Relaxed structures: Bi8TeSe3S2

In Bi8TeSe3S2, every S atom was replaced by O or P. Each began in the structure of Bi8TeSe3S2, and the atoms and the lattice relaxed within its symmetry.

Bi8TeSe3O2 (Pm), relaxed in rev-vdW-DF2 (VASP):
{"group": "Pm", "cell": {"a": 7.645, "b": 4.098, "c": 13.216, "beta": 102.15}, "sites": [["Bi", "1a", 0.1447, 0, 0.4296], ["Bi", "1a", 0.3506, 0, 0.8902], ["Bi", "1a", 0.6968, 0, 0.1084], ["Bi", "1a", 0.8576, 0, 0.5578], ["Bi", "1b", 0.1531, 0.5, 0.1159], ["Bi", "1b", 0.3742, 0.5, 0.5668], ["Bi", "1b", 0.6309, 0.5, 0.4181], ["Bi", "1b", 0.8019, 0.5, 0.9041], ["O", "1a", 0.9092, 0, 0.0154], ["O", "1b", 0.5895, 0.5, 0.9976], ["Se", "1a", 0.3648, 0, 0.2229], ["Se", "1a", 0.6031, 0, 0.7672], ["Se", "1b", 0.9036, 0.5, 0.2425], ["Te", "1b", 0.12, 0.5, 0.7636]]}

Bi8TeSe3P2 (Pm), relaxed in rev-vdW-DF2 (VASP):
{"group": "Pm", "cell": {"a": 7.197, "b": 4.176, "c": 13.807, "beta": 99.37}, "sites": [["Bi", "1a", 0.1525, 0, 0.4328], ["Bi", "1a", 0.3005, 0, 0.8816], ["Bi", "1a", 0.7095, 0, 0.1294], ["Bi", "1a", 0.8319, 0, 0.5615], ["Bi", "1b", 0.204, 0.5, 0.1228], ["Bi", "1b", 0.3734, 0.5, 0.5728], ["Bi", "1b", 0.6417, 0.5, 0.4081], ["Bi", "1b", 0.7897, 0.5, 0.8803], ["P", "1a", 0.0002, 0, 0.0043], ["P", "1b", 0.5009, 0.5, 0.0055], ["Se", "1a", 0.41, 0, 0.2533], ["Se", "1a", 0.5892, 0, 0.7554], ["Se", "1b", 0.9138, 0.5, 0.258], ["Te", "1b", 0.0827, 0.5, 0.7343]]}
